Relaxed structures: Tl(0001) on CaCO3(10−14) (calcite structure)

The metal film is strained to fit the substrate, and the learned potential PET-MAD placed it. DFT then relaxed the substrate's upper half and the film's two nearest planes, with the rest of the film rigid.

The substrate's slab alone (18 C, 18 Ca and 54 O atoms), relaxed in r2SCAN+rVV10:
90
Lattice="-9.4627 0 0 -1.5568 -12.7252 0 0 0 29.5482" pbc="T T F"
O -7.207 -12.354 5.501
O -2.951 -11.592 5.5
O -9.842 -8.112 5.501
O -5.586 -7.35 5.5
O -3.015 -3.87 5.501
O -8.222 -3.108 5.5
O -8.206 -9.523 6.095
O -3.488 -9.5 6.097
O -6.123 -5.259 6.097
O -1.379 -5.281 6.095
O -8.759 -1.017 6.097
O -4.014 -1.039 6.095
C -6.173 -12.618 6.18
C -2.728 -10.549 6.18
C -8.808 -8.376 6.18
C -5.363 -6.307 6.18
C -1.981 -4.134 6.18
C -7.999 -2.065 6.18
Ca -9.241 -11.637 6.257
Ca -5.843 -9.492 6.256
Ca -2.414 -7.395 6.257
Ca -8.478 -5.25 6.256
Ca -5.049 -3.153 6.257
Ca -1.651 -1.008 6.256
O -5.669 -11.718 6.979
O -1.699 -10.497 6.98
O -8.304 -7.477 6.979
O -4.334 -6.256 6.98
O -1.476 -3.235 6.979
O -6.969 -2.014 6.98
O -5.837 -8.748 8.45
O -8.472 -4.506 8.45
O -1.645 -0.264 8.45
O -8.573 -11.963 8.451
O -1.745 -7.721 8.451
O -4.381 -3.479 8.451
Ca -5.21 -12.055 9.227
C -8.234 -10.995 9.227
O -4.142 -9.966 9.227
O -8.913 -9.902 9.227
Ca -1.796 -9.934 9.227
C -4.82 -8.874 9.227
Ca -7.845 -7.813 9.227
C -1.407 -6.753 9.227
O -6.777 -5.724 9.227
Ca -4.431 -5.692 9.227
O -2.085 -5.661 9.227
C -7.456 -4.632 9.227
Ca -1.018 -3.572 9.227
C -4.042 -2.511 9.227
O -9.412 -1.483 9.227
Ca -7.066 -1.451 9.227
O -4.721 -1.419 9.227
C -0.628 -0.39 9.227
O -1.847 -12.148 10.005
O -7.216 -11.12 10.004
O -4.482 -7.907 10.005
O -9.852 -6.879 10.004
O -7.118 -3.665 10.005
O -3.024 -2.637 10.004
O -4.732 -12.402 11.468
O -1.884 -9.367 11.474
O -7.368 -8.16 11.468
O -4.519 -5.125 11.474
O -0.54 -3.918 11.468
O -7.154 -0.883 11.474
Ca -10.643 -12.484 12.196
Ca -7.209 -10.385 12.198
Ca -3.816 -8.242 12.196
Ca -9.845 -6.143 12.198
Ca -6.451 -4.001 12.196
Ca -3.017 -1.901 12.198
C -4.24 -11.503 12.274
C -10.316 -9.327 12.272
C -6.875 -7.261 12.274
C -3.489 -5.085 12.272
C -9.511 -3.02 12.274
C -6.124 -0.843 12.272
O -9.564 -10.383 12.351
O -4.846 -10.357 12.355
O -7.482 -6.115 12.355
O -2.736 -6.141 12.351
O -5.372 -1.9 12.351
O -0.654 -1.874 12.355
O -7.444 -12.53 12.955
O -3.213 -11.765 12.965
O -10.08 -8.289 12.955
O -5.848 -7.523 12.965
O -3.252 -4.047 12.955
O -8.484 -3.281 12.965

The strained film alone (44 Tl atoms), relaxed in r2SCAN+rVV10:
44
Lattice="-9.4627 0 0 -1.5568 -12.7252 0 0 0 29.5482" pbc="T T F"
Tl -8.97 -12.078 15.57
Tl -2.806 -10.921 15.57
Tl -6.106 -9.764 15.57
Tl -9.405 -8.607 15.57
Tl -3.242 -7.451 15.57
Tl -6.541 -6.294 15.57
Tl -9.841 -5.137 15.57
Tl -3.678 -3.98 15.57
Tl -6.977 -2.823 15.57
Tl -0.814 -1.666 15.57
Tl -4.113 -0.509 15.57
Tl -10.845 -12.592 18.202
Tl -4.681 -11.435 18.202
Tl -7.981 -10.278 18.202
Tl -1.818 -9.121 18.202
Tl -5.117 -7.965 18.202
Tl -8.417 -6.808 18.202
Tl -2.253 -5.651 18.202
Tl -5.553 -4.494 18.202
Tl -8.852 -3.337 18.202
Tl -2.689 -2.18 18.202
Tl -5.988 -1.024 18.202
Tl -8.972 -12.092 20.731
Tl -2.809 -10.935 20.731
Tl -6.108 -9.778 20.731
Tl -9.408 -8.621 20.731
Tl -3.245 -7.464 20.731
Tl -6.544 -6.308 20.731
Tl -9.844 -5.151 20.731
Tl -3.68 -3.994 20.731
Tl -6.98 -2.837 20.731
Tl -0.816 -1.68 20.731
Tl -4.116 -0.523 20.731
Tl -1.564 -12.477 23.489
Tl -4.863 -11.32 23.489
Tl -8.163 -10.164 23.489
Tl -2 -9.007 23.489
Tl -5.299 -7.85 23.489
Tl -8.599 -6.693 23.489
Tl -2.435 -5.536 23.489
Tl -5.735 -4.379 23.489
Tl -9.034 -3.223 23.489
Tl -2.871 -2.066 23.489
Tl -6.17 -0.909 23.489
